Relaxed structures: Fd-3m LiGa(111) on Fddd TiSi2(010)

4 cells of LiGa(111) on 3 of TiSi2(010), with [1-10] along [30-1]; the film is strained by −2.0% and −4.7% in the plane and +0.6% along its normal. The learned potential PET-MAD placed the film on the substrate, for up to three pairs of terminations. DFT then relaxed up to 6 Å on each side of the interface, with the rest of the substrate held and the rest of the film rigid, and the same atoms of each slab alone.

The interface (32 Ga, 32 Li, 36 Si and 18 Ti atoms), relaxed in r2SCAN+rVV10:
118
Lattice="7.1659 4.2541 0 -7.1659 4.2541 0 0 0 40.32" pbc="T T F"
Si -1.204 2.115 7.08
Si -3.593 6.37 7.08
Si 1.184 6.37 7.08
Ti -7.161 4.252 7.614
Ti -2.383 4.252 7.614
Ti 2.394 4.252 7.614
Si -3.583 2.13 8.356
Si 1.194 2.13 8.356
Si -1.194 6.384 8.356
Si -4.775 4.255 8.759
Si 0.002 4.255 8.759
Si 4.779 4.255 8.759
Ti -1.197 2.128 9.687
Ti 3.581 2.128 9.687
Ti 1.192 6.383 9.687
Si -0.001 0.001 10.37
Si -2.389 4.255 10.37
Si 2.388 4.255 10.37
Si 1.191 2.126 10.928
Si -1.198 6.38 10.928
Si 3.579 6.38 10.928
Ti -4.777 4.255 11.661
Ti 0 4.255 11.661
Ti 4.777 4.255 11.661
Si -1.194 2.127 12.385
Si 3.583 2.127 12.385
Si 1.194 6.381 12.385
Si 0 0 13.007
Si -2.389 4.254 13.007
Si 2.389 4.254 13.007
Ti 1.194 2.136 13.736
Ti -3.58 2.129 13.765
Ti -1.194 6.378 13.781
Si -4.79 4.264 14.384
Si 0.016 4.258 14.473
Si 4.786 4.253 14.475
Si -1.184 2.122 15.043
Si -3.577 6.38 15.036
Si 1.204 6.391 15.056
Ti -2.375 4.264 15.762
Ti 2.398 4.252 15.756
Ti 7.151 4.247 15.877
Si 1.162 2.182 16.493
Si -3.569 2.119 16.622
Si -1.192 6.354 16.63
Si -4.678 4.221 16.845
Si 4.694 4.25 17.044
Si 0.013 4.259 17.132
Ti -1.16 2.053 17.775
Ti 3.512 2.108 17.757
Ti 1.219 6.456 17.812
Si -2.265 4.24 18.431
Si 2.251 4.293 18.381
Si 0.939 0.61 18.48
Li -1.183 7.714 19.029
Li 3.679 6.167 19.36
Li -0.088 3.589 19.741
Li -4.107 5.083 20.022
Ga 1.714 7.401 20.527
Ga -1.369 1.348 20.588
Ga -1.586 5.497 20.637
Ga 2.219 3.289 20.67
Ga 4.542 3.435 21.397
Ga -2.826 3.354 21.482
Ga 0.813 5.344 21.521
Ga 0.924 1.2 21.567
Li 3.27 5.445 22.251
Li -0.323 7.574 22.291
Li -0.374 3.278 22.388
Li -3.827 5.56 22.493
Li -5.102 3.332 23.215
Li -1.49 1.188 23.269
Li 2.085 3.374 23.311
Li -1.469 5.446 23.318
Ga 0.94 1.208 24.248
Ga -2.682 3.332 24.22
Ga 4.523 3.334 24.225
Ga 0.915 5.457 24.248
Ga -0.284 3.334 25.105
Ga -3.867 5.462 25.105
Ga 3.299 5.462 25.105
Ga -0.284 7.588 25.105
Li -1.477 1.208 26.002
Li -5.06 3.335 26.002
Li 2.106 3.335 26.002
Li -1.477 5.462 26.002
Li 0.91 1.207 26.893
Li -2.673 3.334 26.893
Li 4.492 3.334 26.893
Li 0.909 5.461 26.893
Ga -0.284 3.334 27.79
Ga -3.867 5.462 27.79
Ga 3.299 5.462 27.79
Ga -0.284 7.589 27.79
Ga -1.463 1.207 28.657
Ga -5.046 3.334 28.657
Ga 2.119 3.334 28.657
Ga -1.463 5.461 28.657
Li 0.949 1.207 29.582
Li -2.634 3.334 29.582
Li 4.532 3.334 29.582
Li 0.949 5.461 29.582
Li -0.222 3.335 30.525
Li -3.805 5.462 30.525
Li 3.361 5.462 30.525
Li -0.222 7.589 30.525
Ga -1.399 1.208 31.488
Ga -4.982 3.335 31.488
Ga 2.184 3.335 31.488
Ga -1.399 5.462 31.488
Ga 1.002 1.206 32.215
Ga -2.581 3.333 32.215
Ga 4.585 3.334 32.215
Ga 1.002 5.461 32.215
Li -0.167 3.336 33.31
Li -3.75 5.463 33.31
Li 3.415 5.463 33.31
Li -0.168 7.59 33.31

The strained slab of Fd-3m LiGa(111) alone (32 Ga and 32 Li atoms), relaxed in r2SCAN+rVV10:
64
Lattice="7.1659 4.2541 0 -7.1659 4.2541 0 0 0 26.88" pbc="T T F"
Li -0.354 3.337 6.457
Li -3.937 5.463 6.457
Li 3.228 5.463 6.457
Li -0.354 7.59 6.457
Ga -1.523 1.209 7.621
Ga -5.106 3.336 7.621
Ga 2.06 3.336 7.621
Ga -1.523 5.463 7.621
Ga 0.832 1.209 8.315
Ga -2.751 3.336 8.315
Ga 4.415 3.336 8.315
Ga 0.832 5.463 8.315
Li -0.329 3.336 9.309
Li -3.912 5.463 9.309
Li 3.254 5.463 9.309
Li -0.329 7.59 9.309
Li -1.473 1.209 10.303
Li -5.056 3.336 10.303
Li 2.11 3.336 10.303
Li -1.473 5.463 10.303
Ga 0.954 1.209 11.238
Ga -2.628 3.336 11.238
Ga 4.537 3.336 11.238
Ga 0.954 5.463 11.238
Ga -0.256 3.336 12.099
Ga -3.839 5.463 12.099
Ga 3.327 5.463 12.099
Ga -0.256 7.59 12.099
Li -1.449 1.209 12.996
Li -5.032 3.336 12.996
Li 2.134 3.336 12.996
Li -1.449 5.463 12.996
Li 0.938 1.209 13.886
Li -2.645 3.336 13.886
Li 4.521 3.336 13.886
Li 0.938 5.463 13.886
Ga -0.256 3.336 14.783
Ga -3.839 5.463 14.783
Ga 3.327 5.463 14.783
Ga -0.256 7.59 14.783
Ga -1.435 1.208 15.65
Ga -5.018 3.335 15.65
Ga 2.148 3.335 15.65
Ga -1.435 5.462 15.65
Li 0.977 1.209 16.575
Li -2.606 3.336 16.575
Li 4.56 3.336 16.575
Li 0.977 5.463 16.575
Li -0.194 3.337 17.518
Li -3.777 5.464 17.518
Li 3.389 5.464 17.518
Li -0.194 7.591 17.518
Ga -1.371 1.209 18.481
Ga -4.954 3.336 18.481
Ga 2.212 3.336 18.481
Ga -1.371 5.463 18.481
Ga 1.03 1.208 19.208
Ga -2.553 3.335 19.208
Ga 4.613 3.335 19.208
Ga 1.03 5.462 19.208
Li -0.139 3.337 20.304
Li -3.722 5.464 20.304
Li 3.444 5.464 20.304
Li -0.139 7.591 20.304
